Relaxed structures from a DFT study of Sn on N's site in free-standing monolayer h-BN

They can include metastable forms and reference structures, such as a clean host or a free molecule. Learned potentials proposed many of the starting structures, and made any amorphous part.

A slab (B81N80Sn, charge -1), relaxed in HSE06:
162
Lattice="22.4557 0 0 -11.2278 19.4472 0 0 0 16" pbc="T T F"
B 9.978 -0.001 6.649
B 11.228 2.159 6.645
N 11.228 3.6 6.635
B 9.979 4.32 6.639
B 12.478 4.319 6.638
N 9.98 5.761 6.624
N 12.477 5.761 6.62
B 8.73 6.481 6.636
B 11.228 6.481 6.612
B 13.727 6.481 6.628
N 8.732 7.923 6.618
N 11.228 7.923 6.601
N 13.725 7.923 6.606
N 16.221 7.922 6.636
B -4.985 8.64 6.643
B 7.482 8.643 6.629
B 9.98 8.644 6.607
B 12.477 8.644 6.6
B 14.974 8.643 6.61
N -4.988 10.083 6.61
N -2.493 10.081 6.635
N 4.989 10.083 6.635
N 7.485 10.085 6.62
N 9.98 10.085 6.61
N 12.476 10.085 6.602
N 14.972 10.085 6.598
B -6.235 10.805 6.603
B -3.74 10.802 6.612
B -1.246 10.8 6.631
B 1.247 10.8 6.64
B 3.741 10.802 6.635
B 6.236 10.805 6.629
B 8.732 10.808 6.625
B 11.228 10.809 6.619
B 13.724 10.808 6.607
N -6.237 12.247 6.609
N -3.742 12.245 6.6
N -1.247 12.244 6.605
N 1.248 12.244 6.615
N 3.743 12.245 6.625
N 6.238 12.246 6.637
N 13.723 12.248 6.632
B -7.485 12.971 6.64
B -4.99 12.968 6.613
B -2.495 12.965 6.602
B 0 12.964 6.607
B 2.496 12.965 6.621
B 4.991 12.968 6.641
N -4.992 14.409 6.637
N -2.496 14.406 6.607
N 0 14.406 6.605
N 2.496 14.406 6.626
B -3.745 15.129 6.635
B -1.248 15.126 6.611
B 1.249 15.126 6.62
N -1.248 16.567 6.623
N 1.249 16.567 6.631
B -2.498 17.288 6.649
B 0 17.287 6.63
N 0 18.727 6.638
B 7.477 0 6.714
B 12.478 -0.001 6.655
B 14.979 0 6.727
N 7.483 1.44 6.716
N 9.98 1.44 6.65
N 12.477 1.44 6.654
N 14.973 1.44 6.725
B 8.729 2.159 6.675
B 13.728 2.159 6.68
N 8.731 3.6 6.665
N 13.725 3.6 6.665
B 7.479 4.319 6.699
B 14.977 4.318 6.697
N 7.484 5.761 6.672
N 14.973 5.761 6.664
B 6.232 6.479 6.694
B 16.225 6.479 6.683
N -3.74 7.921 6.69
N 3.741 7.921 6.706
N 6.236 7.922 6.655
B -2.49 8.636 6.69
B 0 8.636 6.724
B 2.491 8.636 6.703
B 4.986 8.64 6.663
N 0 10.08 6.656
N 2.494 10.081 6.651
N 8.733 12.247 6.65
N 11.228 12.248 6.654
B 7.486 12.971 6.665
B 9.981 12.973 6.685
B 12.475 12.973 6.675
N -7.486 14.409 6.688
N 4.992 14.408 6.665
N 7.486 14.409 6.712
N 12.476 14.408 6.749
B -6.241 15.134 6.691
B 3.745 15.128 6.658
B 6.242 15.133 6.717
N -3.745 16.568 6.663
N 3.746 16.568 6.684
B -4.996 17.291 6.73
B 2.499 17.287 6.663
N -2.498 18.727 6.663
N 2.499 18.727 6.675
B 6.23 2.158 6.786
B 16.226 2.158 6.793
N 6.237 3.601 6.769
N 16.22 3.6 6.77
B 4.982 4.317 6.84
B 17.474 4.317 6.838
N 4.989 5.762 6.765
N 17.468 5.761 6.757
B -3.736 6.477 6.77
B 3.737 6.477 6.78
N -1.245 7.916 6.752
N 1.246 7.917 6.758
N 9.981 14.408 6.759
B -8.734 15.135 6.766
B 8.735 15.134 6.782
B 11.228 15.136 6.83
N -6.242 16.572 6.755
N 6.242 16.571 6.778
B 4.997 17.29 6.751
N -4.996 18.728 6.766
N 4.997 18.728 6.783
B 4.978 0.002 6.883
B 17.479 0.002 6.897
N 4.991 1.441 6.884
N 17.465 1.441 6.894
N -2.495 5.763 6.875
N 2.496 5.763 6.88
B -1.242 6.47 6.875
B 1.243 6.471 6.879
N -8.732 16.566 6.873
N 8.733 16.566 6.887
B -7.493 17.297 6.876
B 7.493 17.297 6.893
N 3.75 3.605 6.993
N 18.707 3.606 6.995
N 0 5.751 6.989
N 11.228 16.559 6.99
N -7.495 18.733 6.99
N 7.495 18.733 7.004
B 3.742 2.157 7.056
B 18.715 2.157 7.062
B -2.49 4.323 7.054
B 2.491 4.323 7.054
B -9.977 17.29 7.051
B 9.978 17.29 7.057
B 2.487 0.005 7.257
B 19.97 0.005 7.265
N 2.53 1.452 7.337
N 19.927 1.452 7.343
N -1.274 3.627 7.339
N 1.275 3.626 7.337
B 0.001 4.313 7.257
N -9.972 18.691 7.338
N 9.974 18.692 7.342
B 1.396 2.247 7.836
B 21.062 2.247 7.839
B 11.23 19.276 7.838
Sn 0.003 1.441 9.402

A slab (B81N80Sn, charge +2, net moment 1 μB), relaxed in rev-vdW-DF2:
162
Lattice="22.5838 0 0 -11.2919 19.5581 0 0 0 16" pbc="T T F"
B 10.036 0.001 6.808
B 12.54 0 6.779
B 15.041 -0.002 6.771
N 12.546 1.449 6.782
N 15.052 1.448 6.795
N 17.556 1.443 6.836
N 7.536 1.452 6.834
N 10.04 1.45 6.79
B 8.794 2.178 6.796
B 11.294 2.176 6.784
B 13.795 2.175 6.798
B 16.294 2.174 6.835
N 6.289 3.629 6.825
N 8.792 3.626 6.78
N 11.298 3.624 6.787
N 13.805 3.623 6.822
B 7.547 4.355 6.788
B 10.047 4.352 6.78
B 12.55 4.35 6.811
N 5.033 5.805 6.825
N 7.539 5.801 6.777
N 10.046 5.799 6.785
N 12.553 5.797 6.831
B 6.29 6.531 6.788
B 8.796 6.527 6.777
B 11.3 6.523 6.814
N 3.771 7.973 6.834
N 6.282 7.974 6.78
N 8.791 7.973 6.784
N 11.298 7.972 6.832
B 5.029 8.699 6.796
B 7.538 8.698 6.78
B 10.045 8.697 6.813
N 2.509 10.137 6.847
N 5.022 10.143 6.789
N 7.533 10.145 6.786
N 10.043 10.145 6.83
B 3.764 10.864 6.808
B 6.277 10.866 6.783
B 8.788 10.866 6.81
N 3.761 12.311 6.795
N 6.273 12.314 6.781
N 8.785 12.317 6.821
B 2.504 13.034 6.811
B 5.016 13.033 6.778
B 7.527 13.032 6.796
N 2.503 14.483 6.793
N 5.014 14.483 6.767
N 7.525 14.484 6.793
B 1.248 15.208 6.81
B 3.756 15.205 6.769
B 6.265 15.2 6.769
B 8.775 15.197 6.834
N 1.248 16.657 6.793
N 3.757 16.656 6.758
N 6.265 16.653 6.761
N 8.773 16.655 6.834
B -0.006 17.383 6.811
B 2.5 17.381 6.77
B 5.005 17.377 6.755
B 7.509 17.364 6.79
N -2.513 18.835 6.847
N -0.004 18.833 6.795
N 2.503 18.832 6.767
N 5.008 18.83 6.762
N 7.509 18.822 6.799
B 6.246 19.552 6.791
B 7.533 0.004 6.869
N 20.058 1.423 6.935
N 5.036 1.457 6.942
B 6.297 2.183 6.859
B 18.783 2.172 6.917
N 16.314 3.619 6.886
B 15.053 4.348 6.868
B 5.05 4.364 6.864
N 2.526 5.806 6.943
N 15.06 5.794 6.901
B 3.785 6.535 6.86
B 13.804 6.522 6.876
N 1.258 7.96 6.936
N 13.806 7.969 6.899
B 2.515 8.694 6.87
B 12.551 8.695 6.875
B 15.057 8.692 6.942
N -0.001 10.131 6.925
N 12.55 10.144 6.899
B -1.258 10.861 6.943
B 1.253 10.862 6.873
B 11.295 10.866 6.875
B 13.802 10.867 6.942
N -1.26 12.308 6.918
N 1.25 12.308 6.85
N 11.293 12.319 6.9
B -2.514 13.036 6.936
B -0.005 13.034 6.873
B 10.038 13.035 6.867
N -2.517 14.486 6.918
N -0.007 14.483 6.85
N 10.036 14.491 6.884
B -3.77 15.212 6.942
B -1.261 15.209 6.872
N -3.773 16.664 6.924
N -1.262 16.659 6.85
B -2.513 17.386 6.873
B 10.018 17.354 6.915
N -5.024 18.84 6.935
N 10.007 18.831 6.935
B 8.732 19.528 6.874
B 5.03 0.01 6.983
B 3.819 2.198 7.033
N 3.791 3.637 6.98
N 18.828 3.607 7.01
B 17.557 4.345 6.961
B 2.559 4.381 7.035
N 17.571 5.785 6.994
B 1.269 6.524 6.985
B 16.31 6.519 6.954
B 18.821 6.509 7.034
N -3.759 7.953 7.018
N -1.251 7.951 7.013
N 16.314 7.964 6.969
B -5.018 8.688 6.994
B -2.509 8.686 7.007
B 0.002 8.688 6.959
N -5.019 10.136 6.99
N -2.51 10.131 6.981
N 15.057 10.142 6.959
B -6.274 10.865 6.981
B -3.766 10.862 6.982
N -6.278 12.317 6.99
N -3.769 12.311 6.97
N 13.799 12.319 6.968
B -7.532 13.042 6.993
B -5.023 13.039 6.982
B 12.546 13.038 6.953
N -7.538 14.499 7.017
N -5.028 14.492 6.98
N 12.541 14.497 6.992
B -6.279 15.215 7.006
B 11.287 15.205 6.959
B 13.793 15.218 7.032
N -6.287 16.672 7.012
N 11.283 16.675 7.007
B -5.022 17.388 6.958
B 21.244 2.139 7.131
B 20.069 4.329 7.107
N -2.496 5.765 7.091
N 0.01 5.775 7.074
B -1.251 6.513 7.062
N -8.802 16.686 7.088
B -7.532 17.391 7.06
B 12.529 17.389 7.105
N -7.54 18.852 7.072
B 11.22 19.502 7.128
B 2.531 0.023 7.179
N 2.554 1.471 7.233
N -1.217 3.558 7.207
N 1.297 3.65 7.236
B 0.032 4.353 7.181
N -10.074 18.898 7.204
B 1.44 2.279 7.544
Sn -0.018 1.445 9.245

A slab (B144N143Sn, charge +2, net moment 1 μB), relaxed in r2SCAN+rVV10:
288
Lattice="29.9931 0 0 -14.9966 25.9748 0 0 0 16" pbc="T T F"
B 12.498 0.001 6.743
B 14.996 0.001 6.727
B 17.494 0.001 6.727
B 19.991 0.001 6.745
N 12.498 1.444 6.734
N 14.997 1.444 6.723
N 17.496 1.444 6.729
B 11.252 2.167 6.741
B 13.748 2.166 6.724
B 16.246 2.166 6.725
B 18.743 2.166 6.741
N 11.25 3.609 6.73
N 13.748 3.609 6.719
N 16.247 3.608 6.725
N 18.746 3.609 6.746
B 10.005 4.333 6.739
B 12.501 4.331 6.72
B 14.998 4.331 6.721
B 17.495 4.331 6.736
N 10.002 5.774 6.728
N 12.5 5.774 6.715
N 14.998 5.773 6.721
N 17.497 5.773 6.741
B 8.756 6.498 6.739
B 11.252 6.496 6.717
B 13.749 6.495 6.716
B 16.247 6.495 6.732
N 8.752 7.939 6.728
N 11.25 7.938 6.713
N 13.749 7.938 6.718
N 16.247 7.938 6.736
B 7.505 8.662 6.739
B 10.003 8.661 6.717
B 12.5 8.66 6.715
B 14.998 8.66 6.728
N 7.501 10.103 6.73
N 10 10.103 6.715
N 12.499 10.102 6.717
N 14.998 10.102 6.734
B 6.253 10.825 6.741
B 8.752 10.825 6.72
B 11.25 10.824 6.716
B 13.749 10.823 6.728
B 16.247 10.823 6.749
N 6.25 12.266 6.734
N 8.75 12.267 6.719
N 11.249 12.267 6.721
N 13.748 12.266 6.736
B 5 12.988 6.743
B 7.5 12.988 6.725
B 10 12.988 6.721
B 12.499 12.987 6.731
N 4.999 14.43 6.737
N 7.499 14.43 6.724
N 9.999 14.43 6.725
N 12.498 14.43 6.74
B 3.749 15.151 6.744
B 6.249 15.151 6.728
B 8.749 15.151 6.725
B 11.248 15.15 6.736
N 3.749 16.594 6.738
N 6.249 16.594 6.726
N 8.749 16.594 6.729
N 11.248 16.594 6.745
B 2.499 17.316 6.743
B 4.998 17.315 6.729
B 7.498 17.315 6.728
B 9.998 17.313 6.74
N 2.499 18.759 6.737
N 4.999 18.759 6.727
N 7.499 18.759 6.731
B 1.249 19.48 6.743
B 3.748 19.48 6.729
B 6.248 19.479 6.729
B 8.747 19.477 6.745
N 1.249 20.924 6.737
N 3.749 20.924 6.727
N 6.249 20.924 6.733
B -0.001 21.646 6.743
B 2.498 21.645 6.729
B 4.997 21.645 6.73
B 7.496 21.643 6.748
N -0.001 23.089 6.737
N 2.499 23.089 6.727
N 4.999 23.089 6.733
B -1.25 23.811 6.743
B 1.249 23.81 6.729
B 3.747 23.81 6.729
B 6.245 23.81 6.749
N -1.25 25.254 6.736
N 1.249 25.254 6.726
N 3.749 25.254 6.731
B 7.505 0.003 6.838
B 10.001 0.002 6.776
B 22.486 0.001 6.789
N 7.502 1.446 6.822
N 9.999 1.445 6.763
N 19.995 1.444 6.752
N 22.493 1.444 6.8
B 8.756 2.169 6.781
B 21.238 2.167 6.778
B 23.73 2.168 6.847
N 6.255 3.611 6.836
N 8.752 3.61 6.764
N 21.244 3.609 6.786
B 7.51 4.335 6.786
B 19.991 4.332 6.767
B 22.487 4.333 6.821
N 5.005 5.776 6.837
N 7.503 5.775 6.767
N 19.995 5.773 6.774
N 22.494 5.773 6.825
B 6.26 6.501 6.786
B 18.744 6.496 6.759
B 21.241 6.496 6.798
N 3.754 7.938 6.822
N 6.253 7.939 6.765
N 18.746 7.938 6.764
N 21.245 7.937 6.8
N 23.744 7.936 6.846
B 2.505 8.662 6.839
B 5.007 8.663 6.781
B 17.496 8.659 6.752
B 19.994 8.66 6.782
B 22.492 8.66 6.82
N -4.999 10.099 6.844
N 0.001 10.096 6.849
N 2.501 10.099 6.809
N 5.001 10.102 6.763
N 17.497 10.102 6.758
N 19.996 10.102 6.786
N 22.495 10.101 6.815
B -6.25 10.823 6.826
B -3.75 10.822 6.844
B -1.25 10.822 6.843
B 1.251 10.823 6.818
B 3.752 10.824 6.777
B 18.746 10.824 6.774
B 21.244 10.824 6.8
N -6.248 12.265 6.818
N -3.749 12.263 6.827
N -1.25 12.262 6.82
N 1.25 12.262 6.796
N 3.75 12.264 6.762
N 16.247 12.266 6.758
N 18.746 12.266 6.781
N 21.245 12.266 6.801
B -7.499 12.987 6.81
B -4.999 12.987 6.819
B -2.5 12.986 6.817
B 0 12.986 6.8
B 2.5 12.987 6.772
B 14.998 12.987 6.751
B 17.497 12.987 6.774
B 19.995 12.987 6.794
N -7.499 14.43 6.81
N -4.999 14.429 6.811
N -2.5 14.428 6.803
N 0 14.428 6.785
N 2.499 14.428 6.76
N 14.998 14.43 6.763
N 17.497 14.43 6.785
N 19.995 14.431 6.801
B 13.748 15.149 6.757
B 16.247 15.15 6.781
B -8.748 15.152 6.809
B -6.249 15.152 6.811
B -3.75 15.151 6.804
B -1.25 15.151 6.789
B 1.249 15.151 6.767
B 18.746 15.151 6.799
N -8.749 16.596 6.818
N -6.25 16.595 6.811
N -3.75 16.594 6.798
N -1.251 16.594 6.779
N 1.249 16.594 6.758
N 13.748 16.594 6.772
N 16.247 16.594 6.798
N 18.745 16.595 6.814
B -9.998 17.315 6.824
B -7.499 17.316 6.818
B -5 17.316 6.804
B -2.5 17.316 6.785
B -0.001 17.316 6.764
B 12.497 17.312 6.766
B 14.997 17.311 6.796
B 17.496 17.313 6.817
N -10 18.761 6.842
N -7.501 18.761 6.825
N -5.001 18.76 6.803
N -2.501 18.759 6.779
N -0.001 18.759 6.756
N 9.998 18.758 6.751
N 12.498 18.758 6.784
N 14.997 18.759 6.821
N 17.495 18.76 6.843
B -8.749 19.48 6.842
B -6.25 19.481 6.816
B -3.75 19.481 6.789
B -1.251 19.481 6.764
B 11.246 19.473 6.776
B 13.746 19.472 6.818
N -6.252 20.926 6.819
N -3.752 20.925 6.784
N -1.251 20.924 6.757
N 8.749 20.923 6.757
N 11.247 20.922 6.799
B -7.499 21.646 6.842
B -5 21.646 6.799
B -2.501 21.646 6.767
B 9.994 21.638 6.788
B 12.493 21.631 6.846
N -7.502 23.092 6.847
N -5.002 23.091 6.795
N -2.501 23.089 6.759
N 7.499 23.089 6.76
N 9.997 23.087 6.814
B -6.248 23.812 6.816
B -3.749 23.811 6.771
B 8.742 23.806 6.795
N -6.25 25.256 6.808
N -3.75 25.255 6.762
N 6.248 25.254 6.757
N 8.746 25.254 6.815
B 5.011 0.003 6.945
N 5.006 1.447 6.932
N 24.989 1.442 6.895
B 6.265 2.172 6.859
N 23.743 3.608 6.857
B 5.019 4.341 6.877
B 24.98 4.336 6.91
N 2.507 5.777 6.932
N 24.994 5.771 6.899
B 1.259 6.503 6.946
B 3.764 6.504 6.859
B 23.738 6.497 6.855
B 26.237 6.497 6.924
N -3.749 7.932 6.893
N -1.248 7.93 6.918
N 1.252 7.933 6.889
B -5.002 8.66 6.861
B -2.502 8.659 6.891
B 0.002 8.66 6.886
N -2.499 10.097 6.86
B -11.248 19.477 6.857
B 16.246 19.473 6.851
N -11.251 20.927 6.889
N -8.752 20.927 6.858
N 13.747 20.923 6.854
N 16.245 20.924 6.895
B -9.998 21.643 6.888
B 14.995 21.63 6.907
B 17.496 21.637 6.92
N -10.003 23.093 6.915
N 12.494 23.085 6.894
B -8.745 23.81 6.884
B 11.237 23.797 6.874
N -8.75 25.257 6.888
N 11.242 25.25 6.921
B 9.981 25.972 6.874
B 3.787 2.18 7.013
B 26.211 2.171 6.979
N 3.76 3.614 6.975
N 26.243 3.605 6.986
B 27.475 4.34 7.04
B 2.532 4.354 7.013
N -2.497 5.766 6.985
N 0.003 5.766 7.014
B -1.252 6.5 6.974
N -12.501 23.093 6.982
N 14.994 23.089 6.984
B -11.243 23.805 6.971
B 13.736 23.778 6.979
B 16.246 23.788 7.039
N -11.251 25.259 7.012
B 12.464 25.956 7.034
N 27.483 1.431 7.084
B 0.01 4.351 7.127
N 13.731 25.249 7.086
B -12.473 25.972 7.127
N 2.518 1.446 7.171
N -1.239 3.598 7.165
N 1.262 3.622 7.17
N -13.75 25.267 7.166
B 28.634 2.201 7.291
B 14.973 25.861 7.294
B 1.386 2.243 7.406
Sn 0 1.444 9.287

A slab (B81N80Sn, charge +1), relaxed in rev-vdW-DF2:
162
Lattice="22.5838 0 0 -11.2919 19.5581 0 0 0 16" pbc="T T F"
N 5.01 14.481 6.746
B 6.262 15.2 6.733
N 3.752 16.654 6.726
N 6.26 16.651 6.702
B 5.001 17.375 6.702
B 7.507 17.365 6.72
N 2.499 18.83 6.745
N 5.004 18.827 6.702
N 7.502 18.819 6.716
B 6.245 19.55 6.72
B 3.748 19.555 6.732
B 10.032 0.001 6.833
B 12.537 -0.001 6.774
N 12.546 1.448 6.781
N 15.052 1.446 6.767
N 17.556 1.441 6.779
N 10.04 1.45 6.813
B 8.792 2.179 6.83
B 11.294 2.176 6.796
B 13.797 2.174 6.789
B 16.299 2.17 6.807
N 8.796 3.627 6.81
N 11.301 3.625 6.803
N 13.809 3.622 6.828
B 12.554 4.35 6.827
B 7.548 4.357 6.829
B 10.05 4.353 6.805
N 7.544 5.804 6.812
N 10.05 5.801 6.811
B 6.293 6.531 6.829
B 8.798 6.528 6.808
B 11.303 6.525 6.843
N 6.285 7.977 6.811
N 8.795 7.976 6.812
B 5.029 8.698 6.831
B 7.54 8.7 6.805
B 10.048 8.699 6.843
N 5.022 10.143 6.815
N 7.535 10.148 6.804
B 3.763 10.861 6.835
B 6.277 10.866 6.798
B 8.789 10.87 6.828
N 3.758 12.309 6.808
N 6.272 12.314 6.782
N 8.786 12.321 6.829
B 2.501 13.031 6.829
B 5.013 13.031 6.776
B 7.526 13.035 6.791
N 2.499 14.48 6.797
N 7.523 14.485 6.768
B 1.243 15.205 6.823
B 3.752 15.203 6.752
B 8.774 15.203 6.807
N 1.243 16.655 6.796
N 8.771 16.657 6.778
B -0.011 17.382 6.828
B 2.496 17.379 6.751
N -0.008 18.832 6.807
B 8.729 19.527 6.809
B 7.526 0.007 6.922
N 20.053 1.417 6.887
N 7.536 1.454 6.879
B 6.295 2.186 6.919
B 18.794 2.162 6.881
N 6.295 3.633 6.883
N 16.32 3.615 6.884
B 15.061 4.345 6.88
B 5.053 4.366 6.944
N 5.038 5.808 6.884
N 12.558 5.798 6.857
N 15.067 5.791 6.933
B 3.786 6.532 6.92
B 13.81 6.521 6.911
N 3.773 7.973 6.88
N 11.303 7.974 6.865
N 13.81 7.97 6.946
B 2.514 8.688 6.924
B 12.555 8.697 6.918
N 2.508 10.133 6.889
N 10.045 10.149 6.858
N 12.552 10.148 6.946
B 1.251 10.857 6.922
B 11.298 10.872 6.911
N 1.248 12.305 6.888
N 11.294 12.325 6.933
B -0.008 13.031 6.917
B 10.039 13.043 6.881
N -0.011 14.481 6.884
N 10.036 14.499 6.884
B -1.265 15.209 6.916
N -1.266 16.659 6.886
B -2.519 17.387 6.92
B 10.015 17.368 6.88
N -2.517 18.836 6.887
N 9.999 18.831 6.887
N 5.039 1.464 7.022
N 18.838 3.595 7.022
B 17.57 4.336 6.981
N 2.533 5.805 7.023
N 17.578 5.777 7.041
B 16.318 6.513 7.001
N 1.26 7.953 7.009
N 16.319 7.96 7.031
B 0.004 8.678 7.034
B 15.062 8.692 7.001
N -0.002 10.126 6.99
N 15.059 10.143 7.026
B -1.257 10.855 7.011
B 13.804 10.871 7.001
N -3.77 12.311 7.047
N -1.261 12.305 6.979
N 13.798 12.326 7.03
B -2.516 13.035 7.003
B 12.545 13.049 7.001
N -2.521 14.486 6.978
N 12.538 14.508 7.04
B -3.774 15.215 7.009
B 11.285 15.222 6.98
N -3.778 16.667 6.987
N 11.278 16.689 7.021
B -5.029 17.396 7.031
N -5.029 18.846 7.006
B 5.019 0.02 7.073
N 3.806 3.646 7.098
B -3.749 6.492 7.101
B -1.239 6.491 7.149
B 1.272 6.51 7.075
N -3.753 7.942 7.094
N -1.247 7.938 7.094
B -5.011 8.681 7.066
B -2.503 8.674 7.086
N -5.016 10.132 7.069
N -2.508 10.125 7.058
B -6.272 10.866 7.056
B -3.764 10.859 7.061
N -6.28 12.321 7.068
B -5.025 13.043 7.06
B -7.534 13.051 7.065
N -7.545 14.51 7.093
N -5.033 14.497 7.056
B -8.799 15.238 7.1
B -6.286 15.227 7.084
N -6.295 16.683 7.091
B -7.545 17.412 7.147
B 21.265 2.071 7.191
B 3.818 2.206 7.164
B 20.094 4.296 7.168
B 2.565 4.376 7.165
N -2.486 5.743 7.166
N 0.018 5.756 7.18
N -8.816 16.707 7.164
B 12.513 17.427 7.166
N -7.553 18.869 7.178
B 11.171 19.553 7.19
B 2.516 0.061 7.333
N -1.201 3.514 7.304
B 0.056 4.322 7.334
N -10.104 18.934 7.303
N 2.579 1.497 7.451
N 1.331 3.658 7.452
B 1.464 2.294 7.878
Sn -0.094 1.393 9.298
